Relaxed crystal structures

NbSe2 (P63/mmc), no spin, relaxed in r2SCAN+rVV10:
{"group": "P6_3/mmc", "cell": {"a": 3.463, "c": 12.981}, "sites": [["Nb", "2c", "1/3", "2/3", 0.25], ["Se", "4f", "1/3", "2/3", 0.6218]]}
